Relaxed point defects in Ti5Al2C3 (R-3m)

Each is one defect in a periodic cell, named by the atoms that it adds and removes. Nearby atoms may have rearranged, and its site needn't be the most stable one. Unless it was free, the lattice is the bulk crystal's, which may come from another functional.

Be in place of one C atom (Al18BeC26Ti45), relaxed in r2SCAN:
90
Lattice="-3.0635 3.5374 16.1781 -7.6588 -4.4218 16.1781 -1.5318 -0.8844 32.3563" pbc="T T T"
Ti -3.062 -1.768 6.951
Ti -1.532 0.882 6.951
C -1.532 -0.884 8.096
Al -3.072 -1.774 11.506
Al -1.527 0.883 11.51
Ti -4.595 -2.653 13.802
Ti -3.068 -0.01 13.79
C -6.126 -3.537 14.877
C -4.595 -0.886 14.876
C -1.533 -0.885 14.875
C -3.066 1.77 14.865
Ti -1.588 0.917 16.134
Ti -7.656 -4.42 16.173
Ti -3.063 -1.768 16.172
Ti -4.595 0.881 16.173
C -4.596 -2.653 17.465
C -3.076 -0.001 17.464
Ti -6.129 -3.539 18.54
Ti -4.596 -0.883 18.54
Ti -3.055 1.763 18.537
Ti -1.649 -0.952 18.63
Al -7.655 -4.419 20.841
Al -4.595 0.882 20.84
Al -6.11 -1.78 20.873
Al -3.083 -1.78 20.872
Ti -6.127 -3.538 23.13
Ti -7.658 -0.885 23.117
Ti -4.595 -0.884 23.13
Ti -1.534 -0.885 23.117
Ti -3.066 1.77 23.129
C -7.66 -2.652 24.272
C -4.595 -2.653 24.277
C -6.128 0 24.271
C -3.062 0 24.272
Ti -7.657 -4.421 25.417
Ti -6.129 -1.768 25.418
Ti -3.062 -1.768 25.417
Ti -4.595 0.884 25.418
Al -6.132 -3.54 27.69
Al -7.661 -0.875 27.685
Al -4.598 -0.882 27.686
Al -1.528 -0.882 27.685
Al -3.062 1.774 27.688
Ti -7.657 -4.421 29.993
Ti -9.183 -1.758 29.969
Ti -6.133 -1.759 29.969
Ti -3.062 -1.768 29.973
Ti -4.607 0.885 29.969
C -4.592 -2.651 31.043
C -3.063 -0.003 31.044
C -7.658 -2.65 31.054
C -6.128 0.001 31.055
Ti -6.07 -3.504 32.314
Ti -3.063 1.704 32.313
Ti -7.658 -0.886 32.35
Ti -4.598 -0.883 32.351
C -9.195 -1.758 33.643
C -6.122 -1.757 33.642
C -4.603 0.874 33.642
Be -7.66 -4.422 33.722
C -3.064 -1.769 33.652
Ti -4.605 -2.659 34.715
Ti -6.126 -0.002 34.718
Ti -3.065 0.01 34.715
Ti -7.658 -2.521 34.81
Al -9.202 -3.531 37.034
Al -6.115 -3.531 37.036
Al -4.597 -0.883 37.018
Al -7.66 -0.864 37.051
Ti -7.659 -2.652 39.295
Ti -6.127 0 39.308
C -7.659 -4.422 40.441
C -6.128 -1.77 40.449
C -4.594 0.885 40.45
C -9.19 -1.77 40.45
Ti -9.189 -3.538 41.592
Ti -6.128 -3.538 41.59
Ti -7.659 -0.887 41.596
Ti -4.596 -0.884 41.596
Al -7.652 -2.66 43.863
Al -6.126 -0.003 43.864
Ti -9.177 -3.537 46.147
Ti -7.653 -0.895 46.147
C -9.188 -1.77 47.232
Ti -7.66 -2.652 48.529
C -9.184 -3.547 49.821
C -7.647 -0.886 49.82
Ti -9.076 -1.834 50.988
Al -10.722 -2.666 53.212
Ti -10.722 -2.651 57.77
